Relaxed structures: P63/mmc PtSb(10-11) on Fm-3m PbTe(100)

3 cells of PtSb(10-11) on 4 of PbTe(100), with [01-1-1] along [011]; the film is strained by +4.3% and −1.3% in the plane and −1.2% along its normal. The learned potential PET-MAD placed the film on the substrate, for up to three pairs of terminations. DFT then relaxed up to 6 Å on each side of the interface, with the rest of the substrate held and the rest of the film rigid, and the same atoms of each slab alone.

The interface (28 Pb, 24 Pt, 24 Sb and 28 Te atoms), relaxed in r2SCAN+rVV10:
104
Lattice="9.2034 0 0 0 9.2034 0 0 0 46.08" pbc="T T F"
Te 2.296 2.303 6.967
Te 6.898 2.303 6.967
Te 2.296 6.905 6.967
Te 6.898 6.905 6.967
Pb 4.596 0.011 7.117
Pb 9.198 0.011 7.117
Pb 4.596 4.613 7.117
Pb 9.198 4.613 7.117
Pb 2.304 2.302 10.089
Pb 6.905 2.302 10.089
Pb 2.304 6.903 10.089
Pb 6.905 6.903 10.089
Te 0 4.597 10.188
Te 4.601 4.597 10.188
Te 0 9.199 10.188
Te 4.601 9.199 10.188
Pb 0 0 13.482
Pb 4.602 0 13.482
Te 2.301 2.301 13.482
Te 6.902 2.301 13.482
Pb 0 4.602 13.482
Pb 4.602 4.602 13.482
Te 2.301 6.902 13.482
Te 6.902 6.902 13.482
Te 0 0 16.735
Te 4.602 0 16.735
Pb 2.301 2.301 16.735
Pb 6.902 2.301 16.735
Te 0 4.602 16.735
Te 4.602 4.602 16.735
Pb 2.301 6.902 16.735
Pb 6.902 6.902 16.735
Pb 0 0 19.989
Pb 4.602 0 19.989
Te 2.301 2.301 19.989
Te 6.902 2.301 19.989
Pb 0 4.602 19.989
Pb 4.602 4.602 19.989
Te 2.301 6.902 19.989
Te 6.902 6.902 19.989
Te 9.197 0.006 23.125
Pb 6.891 2.309 23.108
Pb 2.271 2.381 23.175
Te 4.615 4.588 23.207
Pb 2.312 6.888 23.169
Pb 6.823 6.933 23.174
Te 4.612 0.001 23.253
Te 9.201 4.59 23.253
Te 2.443 6.76 26.273
Pb 0.244 8.964 26.302
Te 2.454 2.114 26.466
Te 7.092 6.75 26.462
Pb 4.746 4.464 26.672
Pb 0.298 4.604 27.001
Pb 4.597 8.903 27.003
Te 7.076 2.133 27.259
Pt 2.63 3.584 28.708
Pt 5.629 6.584 28.708
Pt 8.734 0.477 28.904
Sb 1.261 7.941 29.686
Sb 4.255 1.907 29.896
Sb 7.302 4.958 29.9
Pt 6.991 2.217 30.037
Pt 0.823 5.235 29.958
Pt 3.961 8.376 29.96
Sb 0.66 2.469 30.233
Sb 3.699 5.513 30.157
Sb 6.737 8.553 30.234
Pt 2.37 0.729 31.545
Pt 8.498 6.858 31.54
Pt 5.445 3.772 31.636
Sb 7.191 2.022 32.733
Sb 1.003 5.144 32.754
Sb 4.072 8.213 32.756
Pt 3.744 5.47 32.874
Pt 0.732 2.371 32.971
Pt 6.841 8.477 32.972
Sb 3.5 2.651 33.235
Sb 6.567 5.714 33.234
Sb 0.466 8.752 33.189
Pt 5.26 0.892 34.462
Pt 8.328 3.959 34.462
Pt 2.192 7.027 34.462
Sb 0.821 2.256 35.793
Sb 3.889 5.324 35.793
Sb 6.957 8.391 35.793
Pt 3.619 2.528 35.971
Pt 6.687 5.596 35.971
Pt 0.551 8.664 35.971
Sb 6.398 2.819 36.115
Sb 0.262 5.886 36.115
Sb 3.33 8.954 36.115
Pt 8.106 1.102 37.456
Pt 1.971 4.17 37.456
Pt 5.039 7.238 37.456
Sb 3.71 2.42 38.729
Pt 6.348 2.847 38.713
Sb 6.778 5.488 38.729
Pt 0.212 5.915 38.713
Sb 0.642 8.555 38.729
Pt 3.28 8.983 38.713
Sb 6.035 0.104 39.093
Sb 9.102 3.172 39.093
Sb 2.967 6.24 39.093

The strained slab of P63/mmc PtSb(10-11) alone (24 Pt and 24 Sb atoms), relaxed in r2SCAN+rVV10:
48
Lattice="9.2034 0 0 0 9.2034 0 0 0 23.04" pbc="T T F"
Pt 8.671 0.212 6.523
Pt 2.538 3.296 6.496
Pt 5.604 6.353 6.503
Sb 1.172 7.598 6.948
Sb 4.23 1.477 6.964
Sb 7.301 4.537 6.965
Pt 6.787 1.942 7.518
Pt 0.654 5.009 7.518
Pt 3.721 8.081 7.516
Sb 0.46 2.295 7.599
Sb 3.522 5.366 7.606
Sb 6.576 8.434 7.604
Pt 2.459 0.811 9
Pt 5.524 3.877 8.999
Pt 8.595 6.952 8.989
Sb 7.097 2.059 10.178
Sb 0.955 5.133 10.18
Sb 4.027 8.195 10.18
Pt 0.625 2.372 10.3
Pt 3.691 5.434 10.306
Pt 6.76 8.501 10.303
Sb 3.52 2.681 10.576
Sb 6.59 5.748 10.573
Sb 0.453 8.817 10.573
Pt 5.234 0.92 11.849
Pt 8.302 3.987 11.849
Pt 2.167 7.055 11.849
Sb 0.795 2.284 13.18
Sb 3.863 5.352 13.18
Sb 6.931 8.419 13.18
Pt 3.594 2.556 13.358
Pt 6.661 5.624 13.358
Pt 0.526 8.692 13.358
Sb 6.372 2.847 13.502
Sb 0.237 5.915 13.502
Sb 3.305 8.982 13.502
Pt 8.081 1.13 14.843
Pt 1.945 4.198 14.843
Pt 5.013 7.266 14.843
Sb 3.685 2.448 16.116
Pt 6.322 2.875 16.1
Sb 6.753 5.516 16.116
Pt 0.187 5.943 16.1
Sb 0.617 8.583 16.116
Pt 3.254 9.011 16.1
Sb 6.009 0.133 16.48
Sb 9.077 3.2 16.48
Sb 2.941 6.268 16.48

The interface (28 Pb, 24 Pt, 24 Sb and 28 Te atoms), relaxed in r2SCAN+rVV10:
104
Lattice="9.2034 0 0 0 9.2034 0 0 0 46.08" pbc="T T F"
Te 2.296 2.303 6.931
Te 6.898 2.303 6.931
Te 2.296 6.905 6.931
Te 6.898 6.905 6.931
Pb 4.596 0.011 7.081
Pb 9.198 0.011 7.081
Pb 4.596 4.613 7.081
Pb 9.198 4.613 7.081
Pb 2.304 2.302 10.053
Pb 6.905 2.302 10.053
Pb 2.304 6.903 10.053
Pb 6.905 6.903 10.053
Te 0 4.597 10.152
Te 4.601 4.597 10.152
Te 0 9.199 10.152
Te 4.601 9.199 10.152
Pb 0 0 13.445
Pb 4.602 0 13.445
Te 2.301 2.301 13.445
Te 6.902 2.301 13.445
Pb 0 4.602 13.445
Pb 4.602 4.602 13.445
Te 2.301 6.902 13.445
Te 6.902 6.902 13.445
Te 0 0 16.699
Te 4.602 0 16.699
Pb 2.301 2.301 16.699
Pb 6.902 2.301 16.699
Te 0 4.602 16.699
Te 4.602 4.602 16.699
Pb 2.301 6.902 16.699
Pb 6.902 6.902 16.699
Pb 0 0 19.953
Pb 4.602 0 19.953
Te 2.301 2.301 19.953
Te 6.902 2.301 19.953
Pb 0 4.602 19.953
Pb 4.602 4.602 19.953
Te 2.301 6.902 19.953
Te 6.902 6.902 19.953
Te 4.61 4.593 23.117
Pb 2.282 2.282 23.201
Pb 6.947 2.254 23.226
Te 0.002 4.596 23.231
Pb 2.302 6.9 23.211
Pb 6.919 6.919 23.202
Te 0.013 9.191 23.166
Te 4.606 9.201 23.231
Pb 4.695 4.505 26.2
Te 6.925 2.278 26.348
Te 2.335 6.867 26.372
Pb 4.61 0.022 26.479
Te 2.386 2.358 26.494
Pb 9.177 4.588 26.479
Te 6.842 6.813 26.496
Pb 0.091 9.107 26.666
Sb 0.348 2.665 29.219
Sb 3.49 5.709 29.179
Sb 6.534 8.851 29.219
Pt 3.183 2.843 29.369
Pt 6.355 6.016 29.369
Sb 2.776 0.193 29.549
Sb 5.876 3.323 29.544
Sb 9.006 6.423 29.55
Pt 0.102 9.096 29.497
Pt 1.534 4.659 30.828
Pt 4.54 7.664 30.828
Pt 7.578 1.621 30.873
Sb 3.23 2.9 32.026
Sb 6.3 5.969 32.026
Sb 0.118 9.082 32.154
Pt 2.893 0.143 32.287
Pt 5.949 3.249 32.302
Pt 9.055 6.306 32.287
Sb 5.687 0.404 32.488
Sb 8.794 3.512 32.488
Sb 2.637 6.561 32.5
Pt 1.308 1.789 33.748
Pt 7.411 7.892 33.748
Pt 4.362 4.839 33.781
Sb 3.038 0.021 35.068
Sb 6.106 3.089 35.068
Sb 9.173 6.157 35.068
Pt 5.832 0.297 35.291
Pt 8.899 3.365 35.291
Pt 2.764 6.433 35.291
Sb 8.612 0.588 35.443
Sb 2.477 3.655 35.443
Sb 5.545 6.723 35.443
Pt 4.168 1.957 36.704
Pt 7.236 5.025 36.704
Pt 1.1 8.093 36.704
Sb 5.944 0.192 38.002
Sb 9.012 3.26 38.002
Sb 2.876 6.327 38.002
Pt 8.699 0.508 38.169
Pt 2.563 3.576 38.169
Pt 5.631 6.643 38.169
Sb 2.125 0.945 38.572
Sb 5.193 4.012 38.572
Sb 8.26 7.08 38.572
Pt 6.921 2.278 39.135
Pt 0.786 5.346 39.135
Pt 3.854 8.413 39.135

The strained slab of P63/mmc PtSb(10-11) alone (24 Pt and 24 Sb atoms), relaxed in r2SCAN+rVV10:
48
Lattice="9.2034 0 0 0 9.2034 0 0 0 23.04" pbc="T T F"
Sb 0.501 2.538 6.478
Sb 3.567 5.607 6.479
Sb 6.636 8.675 6.479
Sb 2.812 0.225 6.846
Sb 5.879 3.292 6.848
Sb 8.947 6.36 6.848
Pt 3.221 2.882 6.974
Pt 6.287 5.949 6.972
Pt 0.152 9.017 6.974
Pt 7.601 1.585 8.151
Pt 1.465 4.652 8.151
Pt 4.534 7.72 8.15
Sb 6.242 6.013 9.549
Pt 2.877 0.168 9.62
Sb 3.173 2.946 9.551
Pt 5.944 3.236 9.621
Pt 9.013 6.305 9.621
Sb 0.106 9.082 9.551
Sb 5.692 0.423 9.806
Sb 8.76 3.491 9.806
Sb 2.624 6.558 9.806
Pt 1.281 1.776 11.175
Pt 4.349 4.844 11.175
Pt 7.417 7.912 11.176
Sb 3.013 0.041 12.447
Sb 6.08 3.109 12.447
Sb 9.148 6.177 12.447
Pt 5.806 0.317 12.67
Pt 8.874 3.385 12.67
Pt 2.739 6.452 12.67
Sb 8.587 0.607 12.822
Sb 2.452 3.675 12.822
Sb 5.52 6.743 12.822
Pt 4.143 1.977 14.083
Pt 7.211 5.045 14.083
Pt 1.075 8.113 14.083
Sb 5.919 0.211 15.381
Sb 8.987 3.279 15.381
Sb 2.851 6.347 15.381
Pt 8.674 0.527 15.549
Pt 2.538 3.595 15.549
Pt 5.606 6.663 15.549
Sb 2.1 0.964 15.951
Sb 5.168 4.032 15.951
Sb 8.235 7.1 15.951
Pt 6.896 2.297 16.514
Pt 0.761 5.365 16.514
Pt 3.829 8.433 16.514
